Relaxed point defects in Er6PtCl10 (P-1)

Each is one defect in a periodic cell, named by the atoms that it adds and removes. Nearby atoms may have rearranged, and its site needn't be the most stable one. Unless it was free, the lattice is the bulk crystal's, which may come from another functional.

One Er vacancy (Cl30Er17Pt3, charge -3), loosely relaxed in r2SCAN+rVV10:
50
Lattice="-3.5676 4.9349 7.8386 -5.8383 3.3715 -7.9133 -11.2941 -8.2003 0.0598" pbc="T T T"
Pt -5.843 3.361 -7.852
Er -15.104 -4.283 -6.219
Er -6.86 2.125 -5.723
Cl -12.619 -3.825 -4.965
Cl -11.664 2.524 -4.28
Cl -4.653 2.454 -4.273
Cl -8.368 1.001 -3.81
Cl -11.393 -0.987 -2.862
Cl -18.299 -0.925 -2.856
Cl -8.031 -2.962 -2.211
Cl -14.878 -2.916 -2.21
Er -12.719 1.29 -2.069
Er -8.81 -0.443 -1.688
Er -15.848 -0.561 -1.552
Cl -13.901 3.663 -1.353
Cl -7.103 3.788 -1.404
Cl -11.39 -4.568 -1.285
Er -5.823 -2.155 -0.949
Er -8.45 5.991 -0.876
Er -12.726 -2.202 -0.831
Cl -17.234 1.792 -0.656
Cl -10.382 1.787 -0.691
Cl -3.332 1.791 -0.56
Pt -6.905 -0.001 0.005
Pt -13.808 0.057 -0.016
Cl -10.376 -1.654 0.609
Cl -3.419 -1.733 0.705
Cl -17.249 -1.629 0.661
Er -7.823 2.327 0.688
Er -14.837 2.347 0.806
Er -12.371 -5.971 0.949
Cl -9.399 4.621 1.31
Cl -6.757 -3.611 1.353
Cl -13.599 -3.527 1.432
Er -4.84 0.645 1.442
Er -11.729 0.655 1.497
Er -14.881 -1.175 2.022
Er -7.974 -1.182 1.984
Cl -5.646 3.118 2.002
Cl -10.142 -5.207 2.248
Cl -12.719 2.984 2.23
Cl -9.346 1.079 2.781
Cl -2.424 1.041 2.923
Cl -12.703 -0.807 3.643
Cl -15.957 -2.378 4.282
Cl -9.123 -2.396 4.288
Cl -7.82 3.553 4.932
Cl -4.723 2.02 5.641
Er -13.808 -2.049 5.919
Er -5.717 4.405 6.387

One Er vacancy (Cl30Er17Pt3, charge -2, atomic moments summing to 0.7 μB), loosely relaxed in r2SCAN+rVV10:
50
Lattice="-3.5676 4.9349 7.8386 -5.8383 3.3715 -7.9133 -11.2941 -8.2003 0.0598" pbc="T T T"
Pt -5.84 3.359 -7.85
Er -15.096 -4.294 -6.217
Er -6.847 2.114 -5.732
Cl -12.616 -3.831 -4.969
Cl -8.257 4.394 -4.991
Cl -4.662 2.449 -4.272
Cl -11.675 2.561 -4.289
Cl -8.355 1 -3.79
Cl -11.394 -0.983 -2.853
Cl -18.288 -0.932 -2.85
Cl -14.889 -2.913 -2.206
Cl -8.007 -2.923 -2.238
Er -12.72 1.298 -2.054
Er -8.835 -0.439 -1.719
Er -15.843 -0.552 -1.555
Cl -13.911 3.669 -1.351
Cl -7.132 3.737 -1.369
Cl -11.397 -4.577 -1.281
Er -5.802 -2.169 -0.961
Er -8.441 6.001 -0.887
Er -12.745 -2.217 -0.835
Cl -17.228 1.787 -0.652
Cl -10.373 1.784 -0.687
Cl -3.378 1.744 -0.529
Pt -6.906 0.012 -0.002
Pt -13.797 0.057 -0.012
Cl -17.244 -1.643 0.648
Cl -10.329 -1.639 0.576
Cl -3.441 -1.72 0.696
Er -7.874 2.353 0.725
Er -14.838 2.335 0.817
Er -12.357 -5.968 0.944
Cl -6.78 -3.576 1.293
Cl -9.4 4.616 1.309
Cl -13.599 -3.532 1.425
Er -4.825 0.645 1.489
Er -11.734 0.655 1.512
Er -14.879 -1.183 2.021
Er -7.957 -1.161 1.967
Cl -5.687 3.086 2.025
Cl -12.711 2.993 2.219
Cl -10.15 -5.23 2.261
Cl -9.318 1.074 2.786
Cl -12.7 -0.81 3.642
Cl -15.952 -2.382 4.28
Cl -9.078 -2.402 4.264
Cl -7.868 3.644 4.96
Cl -4.725 2.012 5.635
Er -13.8 -2.054 5.92
Er -5.682 4.393 6.374

One Pt vacancy (Cl30Er18Pt2, charge +2, atomic moments summing to 1.4 μB), relaxed in r2SCAN+rVV10:
50
Lattice="-3.5676 4.9349 7.8386 -5.8383 3.3715 -7.9133 -11.2941 -8.2003 0.0598" pbc="T T T"
Er -15.205 -4.355 -6.539
Er -6.875 2.186 -5.953
Cl -16.08 -2.065 -5.616
Cl -12.817 -3.953 -5.119
Cl -4.777 2.594 -4.357
Cl -11.643 2.554 -4.296
Cl -7.903 0.952 -3.7
Cl -18.359 -0.946 -2.84
Cl -11.402 -0.937 -2.85
Cl -7.947 -2.878 -2.272
Cl -14.868 -2.905 -2.192
Cl -10.556 5.426 -2.186
Er -5.754 1.359 -2.059
Er -12.701 1.363 -2.014
Er -15.864 -0.558 -1.618
Er -8.91 -0.534 -1.629
Cl -7.112 3.704 -1.374
Cl -11.351 -4.613 -1.271
Cl -13.917 3.69 -1.341
Er -5.79 -2.177 -0.932
Er -8.424 6.076 -0.866
Er -12.731 -2.233 -0.828
Cl -17.293 1.754 -0.725
Cl -10.33 1.764 -0.623
Cl -3.351 1.792 -0.627
Pt -13.835 0.029 -0.002
Pt -6.861 0.089 -0.038
Cl -17.333 -1.689 0.573
Cl -10.336 -1.663 0.607
Cl -3.411 -1.677 0.689
Er -12.308 -5.983 0.842
Er -14.907 2.307 0.833
Er -7.929 2.346 0.861
Cl -6.749 -3.557 1.251
Cl -9.318 4.725 1.309
Cl -13.624 -3.635 1.367
Er -11.772 0.613 1.58
Er -4.827 0.704 1.579
Er -14.952 -1.287 2.021
Er -7.957 -1.205 1.974
Cl -12.761 2.951 2.211
Cl -5.775 3.058 2.2
Cl -9.321 1.036 2.837
Cl -2.332 1.053 2.834
Cl -12.817 -0.853 3.664
Cl -8.985 -2.454 4.248
Cl -16.001 -2.382 4.382
Cl -7.857 4.058 5.04
Er -13.834 -2.094 5.919
Er -5.501 4.424 6.502

One Pt vacancy (Cl30Er18Pt2, charge -2, atomic moments summing to 3.2 μB), loosely relaxed in r2SCAN+rVV10:
50
Lattice="-3.5676 4.9349 7.8386 -5.8383 3.3715 -7.9133 -11.2941 -8.2003 0.0598" pbc="T T T"
Er -15.223 -4.292 -6.541
Er -6.825 2.239 -6.052
Cl -16.002 -1.916 -5.673
Cl -12.779 -3.929 -5.061
Cl -4.721 2.54 -4.34
Cl -11.657 2.573 -4.255
Cl -7.915 0.941 -3.724
Cl -18.351 -0.936 -2.859
Cl -11.37 -0.971 -2.836
Cl -14.92 -2.951 -2.211
Cl -7.903 -2.88 -2.241
Er -5.776 1.38 -2.069
Er -12.763 1.271 -2.008
Er -15.915 -0.593 -1.556
Er -8.87 -0.51 -1.61
Cl -11.353 -4.566 -1.361
Cl -13.934 3.672 -1.362
Cl -7.087 3.755 -1.397
Er -12.788 -2.275 -0.815
Er -5.741 -2.161 -0.844
Er -8.494 6.218 -0.786
Cl -17.231 1.815 -0.744
Cl -3.37 1.794 -0.657
Cl -10.37 1.76 -0.645
Pt -13.854 0.008 0.012
Pt -6.849 0.094 -0.033
Cl -17.324 -1.695 0.634
Cl -10.332 -1.652 0.615
Cl -3.464 -1.704 0.723
Er -12.194 -6.112 0.76
Er -14.961 2.265 0.822
Er -7.914 2.379 0.782
Cl -6.76 -3.563 1.341
Cl -9.336 4.671 1.336
Cl -13.606 -3.654 1.364
Er -4.789 0.699 1.531
Er -11.83 0.619 1.584
Er -14.925 -1.281 2.048
Er -7.943 -1.165 1.984
Cl -12.797 2.987 2.218
Cl -5.785 3.054 2.185
Cl -2.345 1.042 2.825
Cl -9.33 1.079 2.809
Cl -12.779 -0.838 3.696
Cl -9.047 -2.465 4.23
Cl -15.973 -2.449 4.318
Cl -7.914 4.027 5.043
Cl -4.685 2.022 5.644
Er -13.865 -2.135 6.026
Er -5.468 4.393 6.52

One Pt vacancy (Cl30Er18Pt2, charge -4, atomic moments summing to 3.3 μB), relaxed in r2SCAN+rVV10:
50
Lattice="-3.5676 4.9349 7.8386 -5.8383 3.3715 -7.9133 -11.2941 -8.2003 0.0598" pbc="T T T"
Cl -9.255 1.284 -7.123
Er -15.175 -4.37 -6.584
Er -6.89 2.272 -6.087
Cl -16.04 -1.996 -5.727
Cl -12.82 -3.872 -5.002
Cl -8.155 4.4 -4.881
Cl -4.76 2.542 -4.368
Cl -11.606 2.488 -4.194
Cl -7.897 0.902 -3.699
Cl -11.436 -1.058 -2.799
Cl -15.241 -2.784 -2.253
Cl -7.874 -2.826 -2.233
Er -12.866 1.205 -2.053
Er -5.686 1.325 -2.082
Er -8.848 -0.473 -1.522
Cl -13.969 3.641 -1.396
Cl -7.072 3.734 -1.377
Cl -11.38 -4.55 -1.258
Er -16.288 -0.459 -1.342
Er -13.061 -2.324 -0.931
Er -5.653 -2.112 -0.863
Cl -3.338 2.135 -0.921
Er -8.422 6.283 -0.828
Cl -10.443 1.691 -0.711
Pt -13.94 -0.012 0.004
Pt -6.786 0.123 -0.012
Cl -10.274 -1.607 0.673
Er -12.341 -6.166 0.802
Er -14.952 2.283 0.834
Cl -17.309 -1.917 0.861
Er -7.599 2.444 0.938
Er -4.351 0.538 1.218
Cl -9.328 4.657 1.243
Cl -13.609 -3.603 1.379
Cl -6.725 -3.543 1.359
Er -11.824 0.559 1.48
Er -7.831 -1.105 2.033
Er -14.963 -1.248 2.083
Cl -12.774 2.909 2.238
Cl -5.404 2.899 2.204
Cl -9.291 1.145 2.77
Cl -12.783 -0.802 3.679
Cl -9.134 -2.402 4.208
Cl -15.961 -2.414 4.346
Cl -7.904 3.96 4.837
Cl -12.549 -4.295 4.86
Cl -4.723 2.1 5.726
Er -13.853 -2.192 6.085
Er -5.637 4.483 6.568
Cl -11.409 -1.269 7.189

One Pt vacancy (Cl30Er18Pt2, charge +1, atomic moments summing to 2.3 μB), loosely relaxed in r2SCAN+rVV10:
50
Lattice="-3.5676 4.9349 7.8386 -5.8383 3.3715 -7.9133 -11.2941 -8.2003 0.0598" pbc="T T T"
Er -15.216 -4.308 -6.492
Er -6.86 2.23 -5.984
Cl -16.04 -1.969 -5.661
Cl -12.833 -3.931 -5.084
Cl -4.736 2.551 -4.358
Cl -11.655 2.532 -4.273
Cl -7.901 0.978 -3.732
Cl -11.374 -0.945 -2.861
Cl -18.343 -0.944 -2.836
Cl -7.96 -2.882 -2.264
Cl -14.899 -2.959 -2.207
Er -12.739 1.3 -2.001
Er -5.769 1.364 -2.047
Er -15.825 -0.581 -1.613
Er -8.898 -0.509 -1.626
Cl -7.12 3.739 -1.392
Cl -11.398 -4.646 -1.305
Cl -13.908 3.679 -1.314
Er -12.754 -2.232 -0.854
Er -5.812 -2.196 -0.902
Er -8.428 6.112 -0.865
Cl -17.29 1.74 -0.709
Cl -10.354 1.77 -0.624
Cl -3.348 1.767 -0.636
Pt -13.837 0.024 0.014
Pt -6.854 0.079 -0.043
Cl -17.341 -1.66 0.584
Cl -10.344 -1.664 0.6
Cl -3.415 -1.677 0.686
Er -12.292 -6.014 0.85
Er -7.921 2.331 0.835
Er -14.889 2.303 0.872
Cl -6.79 -3.575 1.294
Cl -9.283 4.745 1.293
Cl -13.588 -3.622 1.371
Er -11.795 0.613 1.596
Er -4.846 0.68 1.572
Er -14.933 -1.254 2.013
Er -7.958 -1.193 1.971
Cl -12.741 2.983 2.229
Cl -5.774 3.057 2.189
Cl -9.328 1.053 2.834
Cl -2.343 1.054 2.842
Cl -12.791 -0.871 3.688
Cl -9.044 -2.425 4.245
Cl -15.976 -2.391 4.361
Cl -7.872 4.041 5.05
Cl -4.683 2.037 5.674
Er -13.826 -2.104 5.923
Er -5.501 4.391 6.465

One Pt vacancy (Cl30Er18Pt2, charge -1, atomic moments summing to 4 μB), relaxed in r2SCAN+rVV10:
50
Lattice="-3.5676 4.9349 7.8386 -5.8383 3.3715 -7.9133 -11.2941 -8.2003 0.0598" pbc="T T T"
Er -15.194 -4.313 -6.503
Er -6.823 2.236 -6.04
Cl -12.785 -3.922 -5.053
Cl -4.696 2.516 -4.358
Cl -11.666 2.564 -4.26
Cl -7.913 0.93 -3.724
Cl -18.352 -0.927 -2.864
Cl -11.378 -0.971 -2.841
Cl -14.923 -2.952 -2.2
Cl -7.924 -2.893 -2.23
Er -5.784 1.365 -2.069
Er -12.756 1.282 -2.015
Er -15.891 -0.587 -1.562
Er -8.883 -0.517 -1.609
Cl -13.955 3.669 -1.357
Cl -7.097 3.75 -1.404
Cl -11.33 -4.584 -1.303
Er -5.768 -2.162 -0.855
Er -12.78 -2.264 -0.822
Er -8.474 6.205 -0.804
Cl -17.261 1.826 -0.708
Cl -10.368 1.756 -0.656
Cl -3.374 1.785 -0.642
Pt -13.842 0.012 0.008
Pt -6.864 0.1 -0.03
Cl -17.319 -1.697 0.631
Cl -10.347 -1.663 0.62
Cl -3.451 -1.683 0.706
Er -12.248 -6.082 0.797
Er -14.916 2.282 0.841
Er -7.934 2.383 0.786
Cl -6.754 -3.566 1.338
Cl -9.333 4.691 1.316
Cl -13.607 -3.648 1.372
Er -4.822 0.697 1.55
Er -11.806 0.614 1.58
Er -14.92 -1.262 2.042
Er -7.957 -1.175 1.984
Cl -10.162 -5.302 2.208
Cl -12.77 2.98 2.224
Cl -5.791 3.065 2.161
Cl -2.354 1.038 2.813
Cl -9.33 1.072 2.816
Cl -12.78 -0.844 3.692
Cl -9.053 -2.466 4.239
Cl -15.946 -2.463 4.313
Cl -7.91 4.023 5.04
Cl -4.658 2.062 5.606
Er -13.862 -2.13 6.01
Er -5.477 4.403 6.501

One Pt vacancy (Cl30Er18Pt2, charge -3, atomic moments summing to 4 μB), relaxed in r2SCAN+rVV10:
50
Lattice="-3.5676 4.9349 7.8386 -5.8383 3.3715 -7.9133 -11.2941 -8.2003 0.0598" pbc="T T T"
Cl -9.301 1.392 -7.212
Er -15.177 -4.358 -6.591
Er -6.884 2.287 -6.102
Cl -16.051 -1.994 -5.72
Cl -12.827 -3.887 -5.017
Cl -8.148 4.412 -4.882
Cl -4.763 2.557 -4.371
Cl -11.588 2.511 -4.227
Cl -7.922 0.917 -3.711
Cl -11.418 -1.051 -2.798
Cl -15.216 -2.827 -2.208
Cl -7.937 -2.836 -2.239
Er -5.743 1.356 -2.114
Er -12.846 1.208 -2.047
Er -8.875 -0.465 -1.525
Er -16.246 -0.469 -1.375
Cl -13.955 3.642 -1.387
Cl -7.069 3.733 -1.387
Cl -11.413 -4.582 -1.272
Er -13.028 -2.31 -0.916
Er -5.749 -2.18 -0.874
Cl -3.398 2 -0.866
Er -8.364 6.279 -0.829
Cl -10.419 1.718 -0.694
Pt -13.928 -0.001 0.011
Pt -6.767 0.106 -0.035
Cl -10.275 -1.617 0.67
Er -12.336 -6.175 0.802
Cl -17.299 -1.892 0.834
Er -14.945 2.284 0.85
Er -7.668 2.414 0.891
Cl -9.283 4.688 1.248
Er -4.447 0.578 1.345
Cl -13.628 -3.629 1.361
Cl -6.744 -3.539 1.363
Er -11.82 0.566 1.501
Er -7.847 -1.105 2.023
Er -14.956 -1.251 2.087
Cl -12.756 2.939 2.214
Cl -5.48 2.935 2.179
Cl -9.276 1.153 2.774
Cl -12.776 -0.814 3.687
Cl -9.112 -2.41 4.209
Cl -15.936 -2.451 4.343
Cl -12.553 -4.31 4.859
Cl -7.872 3.991 4.988
Cl -4.651 2.096 5.697
Er -13.816 -2.182 6.076
Er -5.523 4.462 6.564
Cl -11.397 -1.289 7.189

One Cl vacancy (Cl29Er18Pt3, charge +1), loosely relaxed in r2SCAN+rVV10:
50
Lattice="-3.5676 4.9349 7.8386 -5.8383 3.3715 -7.9133 -11.2941 -8.2003 0.0598" pbc="T T T"
Pt -17.111 -4.813 -7.84
Er -15.01 -4.396 -6.316
Er -6.941 2.125 -5.855
Cl -12.652 -3.859 -4.972
Cl -4.722 2.444 -4.277
Cl -11.627 2.498 -4.287
Cl -8.048 0.973 -3.63
Cl -18.288 -0.909 -2.889
Cl -11.388 -0.945 -2.9
Cl -14.903 -2.857 -2.328
Cl -10.507 5.372 -2.285
Cl -8.046 -2.943 -2.21
Er -12.716 1.331 -2.036
Er -5.855 1.277 -2.032
Er -8.974 -0.563 -1.552
Er -15.841 -0.515 -1.562
Cl -13.903 3.715 -1.364
Cl -7.008 3.69 -1.356
Cl -11.4 -4.556 -1.286
Er -12.777 -2.179 -0.894
Er -5.892 -2.245 -0.875
Er -8.366 6.027 -0.922
Cl -10.331 1.791 -0.659
Cl -3.454 1.753 -0.671
Cl -17.224 1.797 -0.634
Pt -6.917 0.034 -0.007
Pt -13.798 0.084 -0.009
Cl -17.248 -1.699 0.634
Cl -10.374 -1.69 0.644
Cl -3.449 -1.694 0.639
Er -12.466 -5.96 0.805
Er -7.933 2.315 0.865
Er -14.799 2.366 0.868
Cl -6.853 -3.624 1.335
Cl -9.342 4.684 1.267
Cl -13.645 -3.563 1.351
Er -11.734 0.675 1.535
Er -4.877 0.626 1.554
Er -14.849 -1.18 2.012
Er -7.986 -1.208 2.024
Cl -5.773 3.018 2.201
Cl -12.655 3.05 2.213
Cl -2.436 1.048 2.849
Cl -9.32 1.061 2.877
Cl -12.649 -0.847 3.615
Cl -9.075 -2.452 4.24
Cl -15.912 -2.382 4.278
Cl -8.028 3.964 4.974
Er -13.73 -1.967 5.875
Er -5.614 4.355 6.281

One Cl vacancy (Cl29Er18Pt3, charge -3, atomic moments summing to 1.3 μB), loosely relaxed in r2SCAN+rVV10:
50
Lattice="-3.5676 4.9349 7.8386 -5.8383 3.3715 -7.9133 -11.2941 -8.2003 0.0598" pbc="T T T"
Pt -17.117 -4.827 -7.845
Er -15.057 -4.216 -6.314
Er -6.932 2.139 -5.876
Cl -12.617 -3.84 -4.996
Cl -11.755 2.522 -4.298
Cl -4.729 2.53 -4.256
Cl -8.044 1.006 -3.683
Cl -11.405 -0.94 -3.114
Cl -18.239 -0.969 -2.833
Cl -8.294 -2.865 -2.314
Cl -10.461 5.367 -2.306
Cl -14.74 -2.885 -2.197
Er -5.935 1.222 -2.049
Er -12.627 1.288 -2.021
Er -15.722 -0.567 -1.54
Cl -11.493 -4.619 -1.382
Er -9.312 -0.51 -1.294
Cl -6.963 3.683 -1.314
Cl -13.877 3.752 -1.329
Er -6.164 -2.337 -0.987
Er -8.345 6.025 -0.865
Cl -10.304 2.156 -0.829
Er -12.446 -2.064 -0.742
Cl -3.478 1.683 -0.655
Cl -17.209 1.764 -0.674
Pt -6.95 -0.034 -0.048
Pt -13.763 0.105 0.026
Cl -3.458 -1.694 0.667
Cl -17.22 -1.626 0.669
Er -8.067 2.19 0.831
Er -12.348 -5.919 0.855
Er -14.611 2.398 0.938
Cl -6.856 -3.674 1.291
Er -11.442 0.513 1.337
Cl -13.662 -3.572 1.365
Cl -9.167 4.719 1.39
Er -4.974 0.523 1.544
Er -8.339 -1.234 1.863
Er -14.758 -1.141 2.044
Cl -12.425 3.057 2.121
Cl -5.864 2.915 2.217
Cl -10.206 -5.245 2.263
Cl -2.45 1.063 2.81
Cl -9.315 1.161 3.062
Cl -12.652 -0.828 3.686
Cl -15.945 -2.436 4.25
Cl -9.048 -2.433 4.288
Cl -8.069 3.923 5.012
Er -13.74 -2.039 5.875
Er -5.614 4.325 6.319

One Cl vacancy (Cl29Er18Pt3, charge -2, atomic moments summing to 0.6 μB), loosely relaxed in r2SCAN+rVV10:
50
Lattice="-3.5676 4.9349 7.8386 -5.8383 3.3715 -7.9133 -11.2941 -8.2003 0.0598" pbc="T T T"
Er -15.078 -4.229 -6.293
Er -6.948 2.126 -5.881
Cl -12.608 -3.838 -4.995
Cl -4.739 2.502 -4.258
Cl -8.061 0.992 -3.672
Cl -11.429 -0.88 -3.04
Cl -18.216 -0.967 -2.826
Cl -8.228 -2.85 -2.352
Cl -10.476 5.347 -2.296
Cl -14.735 -2.865 -2.236
Er -12.692 1.355 -2.06
Er -5.934 1.219 -2.049
Er -15.732 -0.56 -1.508
Cl -11.481 -4.64 -1.394
Er -9.273 -0.54 -1.299
Cl -6.967 3.674 -1.317
Cl -13.875 3.752 -1.343
Er -6.117 -2.317 -0.962
Er -8.35 6.012 -0.885
Er -12.497 -2.135 -0.769
Cl -10.364 2.064 -0.805
Cl -3.468 1.701 -0.669
Cl -17.195 1.769 -0.65
Pt -9.392 8.291 -0.071
Pt -6.962 -0.022 -0.036
Pt -13.695 0.09 0.015
Cl -3.476 -1.707 0.648
Cl -17.214 -1.629 0.678
Er -8.041 2.213 0.848
Er -12.348 -5.944 0.862
Er -14.663 2.376 0.91
Cl -6.819 -3.654 1.314
Cl -13.614 -3.556 1.361
Cl -9.2 4.701 1.357
Er -4.95 0.536 1.531
Er -11.493 0.585 1.48
Er -8.333 -1.217 1.875
Er -14.77 -1.139 2.039
Cl -12.464 3.098 2.077
Cl -5.843 2.933 2.207
Cl -10.207 -5.241 2.26
Cl -2.452 1.056 2.823
Cl -9.284 1.177 3.075
Cl -12.601 -0.879 3.643
Cl -5.933 -0.836 3.595
Cl -15.919 -2.439 4.238
Cl -9.092 -2.406 4.308
Cl -8.066 3.931 4.997
Er -13.735 -2.049 5.88
Er -5.618 4.322 6.304

One Cl vacancy (Cl29Er18Pt3, charge -4, atomic moments summing to 0.6 μB), loosely relaxed in r2SCAN+rVV10:
50
Lattice="-3.5676 4.9349 7.8386 -5.8383 3.3715 -7.9133 -11.2941 -8.2003 0.0598" pbc="T T T"
Er -15.05 -4.209 -6.341
Er -6.909 2.144 -5.862
Cl -12.633 -3.825 -4.99
Cl -11.721 2.493 -4.301
Cl -4.679 2.532 -4.272
Cl -8.022 1.011 -3.691
Cl -11.389 -0.953 -3.105
Cl -18.26 -0.979 -2.853
Cl -8.379 -2.865 -2.305
Cl -10.452 5.374 -2.304
Cl -14.775 -2.892 -2.189
Er -5.914 1.223 -2.06
Er -12.615 1.279 -2.019
Er -15.728 -0.552 -1.564
Cl -11.51 -4.622 -1.388
Cl -6.984 3.672 -1.335
Cl -13.846 3.767 -1.316
Er -9.346 -0.468 -1.213
Er -6.213 -2.367 -1.053
Er -8.33 6.014 -0.855
Cl -10.328 2.173 -0.848
Er -12.459 -2.052 -0.738
Cl -3.453 1.704 -0.653
Cl -17.226 1.765 -0.71
Pt -6.875 -0.054 -0.071
Pt -20.685 0.102 -0.017
Pt -13.798 0.112 0.033
Cl -3.415 -1.701 0.703
Cl -17.224 -1.629 0.669
Er -8.145 2.112 0.837
Er -12.348 -5.925 0.854
Er -14.575 2.423 0.961
Cl -6.87 -3.701 1.243
Er -11.384 0.526 1.301
Cl -13.665 -3.576 1.387
Cl -9.155 4.717 1.394
Er -4.962 0.533 1.566
Er -8.353 -1.169 1.846
Er -14.765 -1.127 2.057
Cl -12.391 3.08 2.122
Cl -5.883 2.903 2.217
Cl -10.206 -5.245 2.269
Cl -2.414 1.078 2.835
Cl -9.335 1.151 3.16
Cl -12.655 -0.846 3.687
Cl -15.973 -2.441 4.26
Cl -9.049 -2.424 4.272
Cl -8.045 3.923 4.983
Er -13.753 -2.048 5.86
Er -5.635 4.313 6.34

One interstitial Er atom (Cl30Er19Pt3, charge +3), relaxed in r2SCAN+rVV10:
52
Lattice="-3.5676 4.9349 7.8386 -5.8383 3.3715 -7.9133 -11.2941 -8.2003 0.0598" pbc="T T T"
Er -14.964 -4.233 -6.441
Er -6.951 2.032 -5.97
Cl -16.055 -1.849 -5.55
Cl -12.644 -3.836 -4.985
Cl -8.208 4.429 -4.986
Cl -11.582 2.462 -4.339
Cl -4.595 2.517 -4.25
Er -17.144 -3.352 -3.66
Cl -7.985 0.973 -3.662
Cl -18.263 -1.021 -2.932
Cl -11.38 -0.913 -2.894
Cl -10.419 5.319 -2.317
Cl -8.047 -2.974 -2.237
Cl -15.016 -2.881 -2.205
Er -5.77 1.143 -2.1
Er -12.656 1.387 -2.029
Er -8.943 -0.591 -1.614
Cl -6.934 3.684 -1.553
Er -15.838 -0.345 -1.53
Cl -11.479 -4.564 -1.42
Cl -13.781 3.745 -1.297
Er -5.895 -2.309 -0.914
Er -12.671 -2.133 -0.842
Er -8.365 5.986 -0.844
Cl -3.414 1.713 -0.7
Cl -17.227 1.902 -0.705
Cl -10.268 1.786 -0.636
Pt -6.872 -0.001 -0.04
Pt -13.766 0.101 0.002
Cl -10.343 -1.71 0.608
Cl -3.454 -1.698 0.627
Cl -17.235 -1.633 0.588
Er -12.383 -5.905 0.727
Er -7.946 2.224 0.892
Er -14.718 2.393 0.921
Cl -13.652 -3.558 1.301
Cl -6.836 -3.646 1.3
Cl -9.118 4.688 1.392
Er -4.84 0.617 1.529
Er -11.693 0.649 1.574
Er -7.947 -1.268 2.004
Er -14.865 -1.19 2.017
Cl -5.747 3.011 2.093
Cl -12.563 3.034 2.244
Cl -9.272 0.993 2.876
Cl -12.643 -0.912 3.599
Cl -15.923 -2.433 4.257
Cl -9.033 -2.351 4.286
Cl -7.994 3.861 4.938
Er -13.777 -1.943 5.847
Er -5.604 4.27 6.24
Pt -14.835 -3.266 7.877

One interstitial Er atom (Cl30Er19Pt3, charge +1, atomic moments summing to 1.5 μB), loosely relaxed in r2SCAN+rVV10:
52
Lattice="-3.5676 4.9349 7.8386 -5.8383 3.3715 -7.9133 -11.2941 -8.2003 0.0598" pbc="T T T"
Er -15.056 -4.284 -6.336
Er -6.915 2.152 -5.917
Cl -12.634 -3.832 -5.04
Cl -4.759 2.518 -4.277
Cl -11.632 2.575 -4.292
Cl -8.015 0.992 -3.715
Cl -14.817 0.936 -3.568
Cl -11.424 -0.824 -3.059
Cl -18.136 -0.884 -2.852
Cl -14.539 -2.951 -2.269
Cl -7.924 -3.004 -2.275
Cl -10.514 5.352 -2.293
Er -5.885 1.268 -2.058
Er -12.632 1.379 -2.022
Er -9.059 -0.466 -1.654
Er -15.624 -0.72 -1.612
Cl -6.943 3.697 -1.366
Cl -11.287 -4.553 -1.28
Er -8.362 6.04 -0.951
Er -5.797 -2.181 -0.864
Er -12.446 -2.095 -0.753
Cl -3.489 1.726 -0.674
Cl -10.304 1.942 -0.702
Pt -7.001 0.016 -0.032
Pt -13.705 0.097 -0.007
Er -9.101 -3.498 0.082
Cl -3.476 -1.683 0.613
Cl -17.212 -1.615 0.573
Er -14.767 2.345 0.832
Er -7.972 2.336 0.821
Er -12.404 -5.958 0.874
Cl -13.657 -3.556 1.334
Cl -9.276 4.711 1.271
Cl -6.706 -3.554 1.398
Er -4.925 0.611 1.516
Cl -10.716 -1.89 1.554
Er -11.694 0.734 1.584
Er -14.85 -1.159 1.98
Cl -10.083 -5.126 2.102
Er -8.095 -1.121 2.111
Cl -5.786 3.013 2.123
Cl -12.651 3.114 2.201
Cl -2.478 1.029 2.812
Cl -9.307 1.228 2.912
Cl -12.853 -0.575 3.725
Cl -15.949 -2.347 4.238
Cl -8.043 3.99 4.953
Er -13.744 -2.075 5.812
Er -5.597 4.358 6.24
Cl -8.126 0.354 6.504
Cl -11.48 -1.232 7.331
Pt -14.846 -3.249 7.865

One interstitial Er atom (Cl30Er19Pt3, charge +2, atomic moments summing to 0.8 μB), loosely relaxed in r2SCAN+rVV10:
52
Lattice="-3.5676 4.9349 7.8386 -5.8383 3.3715 -7.9133 -11.2941 -8.2003 0.0598" pbc="T T T"
Er -15.021 -4.184 -6.318
Er -6.947 2 -5.973
Cl -12.632 -3.83 -4.958
Cl -8.204 4.417 -4.991
Cl -4.651 2.346 -4.28
Cl -11.592 2.472 -4.316
Er -17.001 -3.359 -3.841
Cl -8.002 0.946 -3.656
Cl -18.214 -1.023 -2.933
Cl -11.388 -0.925 -2.889
Cl -14.969 -2.82 -2.258
Cl -10.39 5.314 -2.308
Cl -8.055 -2.981 -2.244
Er -5.794 1.144 -2.082
Er -12.669 1.37 -2.023
Er -8.95 -0.596 -1.589
Cl -6.852 3.704 -1.592
Er -15.861 -0.336 -1.476
Cl -11.474 -4.554 -1.425
Cl -13.787 3.735 -1.302
Er -5.906 -2.324 -0.902
Er -8.317 6.019 -0.857
Er -12.683 -2.132 -0.825
Cl -3.428 1.689 -0.705
Cl -17.213 1.932 -0.679
Cl -10.279 1.781 -0.64
Pt -6.881 -0.02 -0.025
Pt -20.682 0.102 -0.021
Pt -13.766 0.11 0.017
Cl -10.356 -1.694 0.625
Cl -3.453 -1.716 0.621
Cl -17.229 -1.636 0.629
Er -12.403 -5.905 0.715
Er -7.925 2.23 0.866
Er -14.74 2.397 0.924
Cl -13.695 -3.559 1.288
Cl -6.833 -3.647 1.336
Cl -9.141 4.659 1.332
Er -4.845 0.593 1.527
Er -11.7 0.661 1.579
Er -7.957 -1.264 2.019
Er -14.865 -1.173 2.03
Cl -5.735 2.999 2.098
Cl -10.296 -5.043 2.207
Cl -12.576 3.052 2.24
Cl -9.274 1.013 2.874
Cl -12.643 -0.902 3.612
Cl -15.891 -2.447 4.263
Cl -9.04 -2.373 4.303
Cl -8.002 3.844 4.958
Er -13.753 -1.945 5.891
Er -5.587 4.264 6.239
